Relaxed structures: I4/mmm TiAl3(101) on P212121 ZnO2H2(001)

4 cells of TiAl3(101) on 3 of ZnO2H2(001), with [11-1] along [010]; the film is strained by +3.2% and −1.9% in the plane and +0.1% along its normal. The learned potential PET-MAD placed the film on the substrate, for up to three pairs of terminations. DFT then relaxed up to 6 Å on each side of the interface, with the rest of the substrate held and the rest of the film rigid, and the same atoms of each slab alone.

The interface (48 Al, 60 H, 60 O, 16 Ti and 30 Zn atoms), relaxed in r2SCAN+rVV10:
214
Lattice="0 5.0583 0 -14.296 0 0 0 0 48" pbc="T T F"
O -10.182 2.112 6.858
O -5.417 2.112 6.858
O -0.651 2.112 6.858
H -14.039 2.001 7.18
H -9.274 2.001 7.18
H -4.508 2.001 7.18
H -10.668 3.343 7.54
H -5.903 3.343 7.54
H -1.137 3.343 7.54
Zn -11.169 0.792 7.664
Zn -6.404 0.792 7.664
Zn -1.639 0.792 7.664
O -11.047 4.066 8.178
O -6.281 4.066 8.178
O -1.516 4.066 8.178
O -12.685 1.563 8.586
O -7.92 1.563 8.586
O -3.155 1.563 8.586
H -13.114 0.875 9.145
H -8.348 0.875 9.145
H -3.583 0.875 9.145
H -9.708 4.262 9.176
H -4.942 4.262 9.176
H -0.177 4.262 9.176
Zn -12.271 3.237 9.469
Zn -7.505 3.237 9.469
Zn -2.74 3.237 9.469
O -13.756 4.454 9.833
O -8.991 4.454 9.833
O -4.226 4.454 9.833
O -11.376 3.112 11.206
O -6.611 3.112 11.206
O -1.846 3.112 11.206
Zn -9.874 4.324 11.569
Zn -5.109 4.324 11.569
Zn -0.344 4.324 11.569
H -10.743 1.645 11.794
H -5.978 1.645 11.794
H -1.213 1.645 11.794
H -12.092 3.228 11.884
H -7.327 3.228 11.884
H -2.562 3.228 11.884
O -10.393 0.943 12.397
O -5.628 0.943 12.397
O -0.863 0.943 12.397
O -13.433 3.472 12.867
O -8.668 3.472 12.867
O -3.903 3.472 12.867
H -11.734 0.699 13.38
H -6.969 0.699 13.38
H -2.203 0.699 13.38
H -13.081 4.183 13.465
H -8.315 4.183 13.465
H -3.55 4.183 13.465
Zn -13.952 1.797 13.696
Zn -9.187 1.797 13.696
Zn -4.421 1.797 13.696
O -12.457 0.576 14.053
O -7.691 0.576 14.053
O -2.926 0.576 14.053
O -10.074 1.953 15.431
O -5.309 1.953 15.431
O -0.543 1.953 15.431
Zn -11.569 0.732 15.788
Zn -6.804 0.732 15.788
Zn -2.039 0.732 15.788
H -10.698 3.404 16.019
H -5.933 3.404 16.019
H -1.167 3.404 16.019
H -14.117 1.83 16.104
H -9.351 1.83 16.104
H -4.586 1.83 16.104
O -11.051 4.115 16.617
O -6.285 4.115 16.617
O -1.52 4.115 16.617
O -12.776 1.586 17.087
O -8.011 1.586 17.087
O -3.245 1.586 17.087
H -9.71 4.359 17.6
H -4.945 4.359 17.6
H -0.179 4.359 17.6
H -13.128 0.875 17.685
H -8.363 0.875 17.685
H -3.598 0.875 17.685
Zn -12.257 3.261 17.916
Zn -7.492 3.261 17.916
Zn -2.727 3.261 17.916
O -13.752 4.482 18.273
O -8.987 4.482 18.273
O -4.222 4.482 18.273
O -11.37 3.106 19.651
O -6.605 3.106 19.651
O -1.839 3.106 19.651
Zn -9.875 4.326 20.008
Zn -5.109 4.326 20.008
Zn -0.344 4.326 20.008
H -10.746 1.654 20.239
H -5.981 1.654 20.239
H -1.215 1.654 20.239
H -12.092 3.228 20.324
H -7.327 3.228 20.324
H -2.562 3.228 20.324
O -10.393 0.943 20.837
O -5.628 0.943 20.837
O -0.863 0.943 20.837
O -13.433 3.472 21.307
O -8.668 3.472 21.307
O -3.903 3.472 21.307
H -11.759 0.717 21.824
H -7.013 0.728 21.817
H -2.205 0.663 21.906
H -13.092 4.176 21.91
H -8.333 4.178 21.909
H -3.555 4.168 21.919
Zn -13.991 1.808 22.139
Zn -9.224 1.821 22.143
Zn -4.388 1.781 22.123
O -12.47 0.61 22.505
O -7.715 0.619 22.508
O -2.927 0.533 22.57
O -5.291 2.071 23.838
O -10.137 2.172 23.839
O -0.612 1.866 23.857
Zn -6.752 0.823 24.182
Zn -11.602 0.937 24.201
Zn -2.025 0.567 24.324
H -14.164 1.857 24.509
H -4.551 1.945 24.487
H -9.409 2.014 24.488
H -5.778 3.578 24.489
H -1.11 3.351 24.614
H -10.691 3.734 24.686
O -6.166 4.272 25.083
O -1.394 4.03 25.276
O -11.115 4.415 25.255
O -8.036 1.709 25.389
O -3.225 1.613 25.461
O -12.8 1.866 25.454
H -3.733 1.095 26.108
H -13.064 1.179 26.087
H -8.396 1.186 26.124
Zn -7.364 3.325 26.275
H -0.157 4.31 26.431
H -10.383 0.179 26.582
Zn -12.077 3.351 26.614
H -5.26 4.846 26.611
Zn -2.25 2.864 26.694
O -13.768 4.571 27.115
O -4.837 0.254 27.372
O -10.02 0.623 27.391
Al -0.129 0.823 28.282
Al -10.779 2.041 28.332
Al -3.494 4.444 28.347
Al -7.201 3.213 28.612
Ti -5.991 0.658 29.049
Ti -9.706 4.508 29.038
Ti -13.293 3.237 29.087
Ti -2.459 2.013 29.205
Al -12.291 0.668 30.029
Al -8.758 1.914 30.105
Al -5.032 3.14 30.069
Al -1.465 4.491 30.105
Al -4.024 0.601 30.881
Al -0.432 1.903 30.934
Al -11.219 3.158 30.883
Al -7.654 4.471 30.903
Al -10.184 0.55 31.793
Al -6.57 1.833 31.776
Al -2.98 3.103 31.797
Al -13.699 4.365 31.804
Ti -1.961 0.532 32.644
Ti -9.133 3.039 32.643
Ti -5.546 4.303 32.639
Ti -12.683 1.776 32.653
Al -8.094 0.454 33.528
Al -4.516 1.714 33.525
Al -0.931 2.988 33.537
Al -11.66 4.237 33.542
Al -14.187 0.394 34.399
Al -10.613 1.659 34.399
Al -7.039 2.924 34.399
Al -3.465 4.188 34.399
Al -5.991 0.348 35.269
Al -2.417 1.613 35.269
Al -13.139 2.877 35.269
Al -9.565 4.142 35.269
Ti -12.103 0.292 36.144
Ti -8.529 1.557 36.144
Ti -4.955 2.822 36.144
Ti -1.381 4.086 36.144
Al -3.928 0.238 37.005
Al -0.354 1.502 37.005
Al -11.076 2.767 37.005
Al -7.502 4.032 37.005
Al -10.021 0.171 37.866
Al -6.447 1.436 37.866
Al -2.873 2.701 37.866
Al -13.595 3.965 37.866
Al -1.831 0.122 38.707
Al -12.553 1.386 38.707
Al -8.979 2.651 38.707
Al -5.405 3.915 38.707
Ti -7.942 0.079 39.634
Ti -4.368 1.344 39.634
Ti -0.794 2.609 39.634
Ti -11.516 3.873 39.634
Al -10.47 1.196 40.474
Al -6.896 2.46 40.474
Al -3.322 3.725 40.474
Al -14.044 4.99 40.474
Al -2.148 0.897 41.212
Al -12.87 2.162 41.212
Al -9.296 3.426 41.212
Al -5.722 4.691 41.212

The strained slab of I4/mmm TiAl3(101) alone (48 Al and 16 Ti atoms), relaxed in r2SCAN+rVV10:
64
Lattice="0 5.0583 0 -14.296 0 0 0 0 25.92" pbc="T T F"
Al -0.052 0.851 6.503
Al -10.773 2.116 6.502
Al -7.2 3.38 6.503
Al -3.626 4.645 6.502
Ti -6.087 0.699 7.278
Ti -2.513 1.964 7.278
Ti -13.235 3.228 7.278
Ti -9.661 4.493 7.278
Al -12.225 0.64 8.125
Al -8.651 1.905 8.125
Al -5.077 3.169 8.125
Al -1.503 4.434 8.125
Al -4.035 0.618 9.045
Al -0.461 1.883 9.045
Al -11.183 3.147 9.045
Al -7.609 4.412 9.045
Al -10.13 0.55 9.913
Al -6.555 1.815 9.913
Al -2.982 3.079 9.913
Al -13.703 4.344 9.912
Ti -1.952 0.492 10.802
Ti -12.674 1.757 10.802
Ti -9.1 3.021 10.802
Ti -5.526 4.286 10.802
Al -8.072 0.437 11.671
Al -4.498 1.702 11.671
Al -0.924 2.966 11.671
Al -11.646 4.231 11.671
Al -14.172 0.377 12.544
Al -10.598 1.642 12.544
Al -7.024 2.906 12.544
Al -3.45 4.171 12.544
Al -5.977 0.331 13.415
Al -2.403 1.596 13.415
Al -13.125 2.86 13.415
Al -9.551 4.125 13.415
Ti -12.089 0.275 14.289
Ti -8.515 1.54 14.289
Ti -4.941 2.804 14.289
Ti -1.367 4.069 14.289
Al -3.914 0.221 15.15
Al -0.34 1.485 15.15
Al -11.062 2.75 15.15
Al -7.488 4.014 15.15
Al -10.007 0.154 16.011
Al -6.433 1.419 16.011
Al -2.859 2.683 16.011
Al -13.581 3.948 16.011
Al -1.817 0.105 16.853
Al -12.539 1.369 16.853
Al -8.965 2.634 16.853
Al -5.391 3.898 16.853
Ti -7.928 0.062 17.779
Ti -4.354 1.327 17.779
Ti -0.78 2.591 17.779
Ti -11.502 3.856 17.779
Al -10.456 1.179 18.62
Al -6.881 2.443 18.62
Al -3.308 3.708 18.62
Al -14.03 4.973 18.62
Al -2.134 0.88 19.357
Al -12.856 2.145 19.357
Al -9.282 3.409 19.357
Al -5.708 4.674 19.357

The interface (48 Al, 60 H, 60 O, 16 Ti and 30 Zn atoms), relaxed in r2SCAN+rVV10:
214
Lattice="0 5.0583 0 -14.296 0 0 0 0 48" pbc="T T F"
O -10.182 2.112 6.894
O -5.417 2.112 6.894
O -0.651 2.112 6.894
H -14.039 2.001 7.216
H -9.274 2.001 7.216
H -4.508 2.001 7.216
H -10.668 3.343 7.577
H -5.903 3.343 7.577
H -1.137 3.343 7.577
Zn -11.169 0.792 7.7
Zn -6.404 0.792 7.7
Zn -1.639 0.792 7.7
O -11.047 4.066 8.214
O -6.281 4.066 8.214
O -1.516 4.066 8.214
O -12.685 1.563 8.622
O -7.92 1.563 8.622
O -3.155 1.563 8.622
H -13.114 0.875 9.182
H -8.348 0.875 9.182
H -3.583 0.875 9.182
H -9.708 4.262 9.212
H -4.942 4.262 9.212
H -0.177 4.262 9.212
Zn -12.271 3.237 9.505
Zn -7.505 3.237 9.505
Zn -2.74 3.237 9.505
O -13.756 4.454 9.869
O -8.991 4.454 9.869
O -4.226 4.454 9.869
O -11.376 3.112 11.242
O -6.611 3.112 11.242
O -1.846 3.112 11.242
Zn -9.874 4.324 11.605
Zn -5.109 4.324 11.605
Zn -0.344 4.324 11.605
H -10.743 1.645 11.83
H -5.978 1.645 11.83
H -1.213 1.645 11.83
H -12.092 3.228 11.92
H -7.327 3.228 11.92
H -2.562 3.228 11.92
O -10.393 0.943 12.433
O -5.628 0.943 12.433
O -0.863 0.943 12.433
O -13.433 3.472 12.903
O -8.668 3.472 12.903
O -3.903 3.472 12.903
H -11.734 0.699 13.416
H -6.969 0.699 13.416
H -2.203 0.699 13.416
H -13.081 4.183 13.501
H -8.315 4.183 13.501
H -3.55 4.183 13.501
Zn -13.952 1.797 13.732
Zn -9.187 1.797 13.732
Zn -4.421 1.797 13.732
O -12.457 0.576 14.089
O -7.691 0.576 14.089
O -2.926 0.576 14.089
O -10.074 1.953 15.467
O -5.309 1.953 15.467
O -0.543 1.953 15.467
Zn -11.569 0.732 15.824
Zn -6.804 0.732 15.824
Zn -2.039 0.732 15.824
H -14.117 1.83 16.14
H -9.351 1.83 16.14
H -4.586 1.83 16.14
H -10.698 3.404 16.055
H -5.933 3.404 16.055
H -1.167 3.404 16.055
O -11.051 4.115 16.653
O -6.285 4.115 16.653
O -1.52 4.115 16.653
O -12.776 1.586 17.123
O -8.011 1.586 17.123
O -3.245 1.586 17.123
H -9.71 4.359 17.636
H -4.945 4.359 17.636
H -0.179 4.359 17.636
H -13.128 0.875 17.721
H -8.363 0.875 17.721
H -3.598 0.875 17.721
Zn -12.257 3.261 17.952
Zn -7.492 3.261 17.952
Zn -2.727 3.261 17.952
O -13.752 4.482 18.309
O -8.987 4.482 18.309
O -4.222 4.482 18.309
O -11.37 3.106 19.687
O -6.605 3.106 19.687
O -1.839 3.106 19.687
Zn -9.875 4.326 20.044
Zn -5.109 4.326 20.044
Zn -0.344 4.326 20.044
H -10.746 1.654 20.276
H -5.981 1.654 20.276
H -1.215 1.654 20.276
H -12.092 3.228 20.36
H -7.327 3.228 20.36
H -2.562 3.228 20.36
O -10.393 0.943 20.873
O -5.628 0.943 20.873
O -0.863 0.943 20.873
O -13.433 3.472 21.343
O -8.668 3.472 21.343
O -3.903 3.472 21.343
H -2.289 0.744 21.813
H -11.719 0.686 21.88
H -13.078 4.167 21.949
H -3.58 4.197 21.932
H -6.979 0.697 22.006
H -8.332 4.153 21.971
Zn -13.921 1.778 22.135
Zn -9.185 1.789 22.176
Zn -4.504 1.842 22.201
O -2.993 0.619 22.496
O -12.435 0.569 22.555
O -7.697 0.601 22.678
O -0.544 1.974 23.837
O -10.104 2 23.895
O -5.411 2.135 23.915
Zn -2.027 0.758 24.166
Zn -11.554 0.74 24.285
Zn -6.845 0.912 24.432
H -1.231 3.405 24.375
H -14.129 1.872 24.52
H -4.64 2.081 24.53
H -9.379 2.001 24.563
H -10.714 3.469 24.612
H -6.131 3.635 24.841
O -1.534 4.128 24.987
O -11.08 4.156 25.219
O -3.201 1.783 25.366
O -12.812 1.618 25.506
O -6.374 4.351 25.47
O -8.019 1.954 25.646
H -0.262 4.234 25.811
H -3.574 1.047 25.897
H -13.153 0.897 26.07
H -8.483 1.256 26.161
H -4.908 4.521 26.212
H -9.868 4.616 26.272
Zn -12.195 3.178 26.547
Zn -2.538 3.225 26.459
O -13.846 4.3 26.535
O -3.987 4.666 26.592
Zn -7.614 3.515 26.881
O -9.117 4.874 26.879
Al -0.048 4.033 28.22
Al -3.693 0.073 28.291
Al -6.814 1.429 28.376
Al -10.704 2.382 28.4
Al -9.427 0.119 28.698
Al -2.394 2.772 29.043
Al -13.188 1.555 29.114
Al -6.031 3.996 29.179
Ti -12.086 4.157 29.841
Ti -8.49 2.838 29.875
Ti -1.415 0.401 29.969
Ti -4.878 1.623 30.047
Al -7.557 0.376 30.786
Al -11.037 1.62 30.821
Al -0.373 2.969 30.788
Al -3.881 4.184 30.829
Al -10.021 4.205 31.631
Al -13.598 0.441 31.668
Al -2.857 1.707 31.731
Al -6.484 2.941 31.709
Al -5.423 0.485 32.549
Al -8.965 1.758 32.542
Al -12.539 3.041 32.51
Al -1.81 4.308 32.57
Ti -11.51 0.561 33.393
Ti -0.781 1.829 33.422
Ti -4.377 3.085 33.413
Ti -7.957 4.347 33.42
Al -3.339 0.617 34.293
Al -6.913 1.881 34.293
Al -10.487 3.146 34.293
Al -14.061 4.41 34.293
Al -9.438 0.665 35.164
Al -13.011 1.93 35.164
Al -2.29 3.194 35.164
Al -5.864 4.459 35.164
Al -1.242 0.711 36.034
Al -4.816 1.976 36.034
Al -8.39 3.24 36.034
Al -11.964 4.505 36.034
Ti -7.358 0.769 36.896
Ti -10.932 2.034 36.896
Ti -0.21 3.299 36.896
Ti -3.784 4.563 36.896
Al -13.48 0.826 37.774
Al -2.758 2.091 37.774
Al -6.332 3.355 37.774
Al -9.906 4.62 37.774
Al -5.28 0.878 38.615
Al -8.854 2.142 38.615
Al -12.428 3.407 38.615
Al -1.706 4.671 38.615
Al -11.393 0.89 39.544
Al -0.671 2.154 39.544
Al -4.245 3.419 39.544
Al -7.819 4.684 39.544
Ti -3.218 0.967 40.369
Ti -6.792 2.232 40.369
Ti -10.366 3.496 40.369
Ti -13.94 4.761 40.369
Al -9.273 1.106 41.155
Al -12.847 2.371 41.155
Al -2.125 3.636 41.155
Al -5.699 4.9 41.155

The strained slab of I4/mmm TiAl3(101) alone (48 Al and 16 Ti atoms), relaxed in r2SCAN+rVV10:
64
Lattice="0 5.0583 0 -14.296 0 0 0 0 25.92" pbc="T T F"
Al -7.189 1.127 6.542
Al -10.764 2.391 6.541
Al -0.041 3.656 6.542
Al -3.615 4.921 6.541
Al -9.587 0.17 7.256
Al -13.161 1.435 7.256
Al -2.439 2.7 7.256
Al -6.013 3.964 7.256
Ti -1.391 0.315 8.103
Ti -4.965 1.579 8.102
Ti -8.539 2.844 8.103
Ti -12.113 4.108 8.102
Al -7.506 0.362 9.048
Al -11.08 1.626 9.048
Al -0.358 2.891 9.048
Al -3.932 4.156 9.048
Al -13.614 0.402 9.88
Al -2.892 1.667 9.88
Al -6.466 2.931 9.88
Al -10.04 4.196 9.881
Al -5.407 0.486 10.756
Al -8.981 1.751 10.756
Al -12.555 3.015 10.756
Al -1.833 4.28 10.756
Ti -11.525 0.538 11.624
Ti -0.803 1.803 11.624
Ti -4.377 3.068 11.624
Ti -7.951 4.332 11.624
Al -3.346 0.602 12.5
Al -6.92 1.866 12.5
Al -10.494 3.131 12.5
Al -14.068 4.395 12.5
Al -9.445 0.65 13.371
Al -13.019 1.915 13.371
Al -2.297 3.179 13.371
Al -5.871 4.444 13.371
Al -1.249 0.696 14.241
Al -4.823 1.961 14.241
Al -8.397 3.225 14.241
Al -11.971 4.49 14.241
Ti -7.365 0.755 15.103
Ti -10.939 2.019 15.103
Ti -0.217 3.284 15.103
Ti -3.791 4.548 15.103
Al -13.487 0.811 15.982
Al -2.765 2.076 15.982
Al -6.339 3.34 15.982
Al -9.913 4.605 15.982
Al -5.287 0.863 16.822
Al -8.861 2.127 16.822
Al -12.435 3.392 16.822
Al -1.713 4.657 16.822
Al -11.4 0.875 17.752
Al -0.678 2.139 17.752
Al -4.252 3.404 17.752
Al -7.826 4.669 17.752
Ti -3.225 0.952 18.577
Ti -6.799 2.217 18.577
Ti -10.373 3.482 18.577
Ti -13.947 4.746 18.577
Al -9.28 1.092 19.363
Al -12.854 2.356 19.363
Al -2.132 3.621 19.363
Al -5.706 4.885 19.363
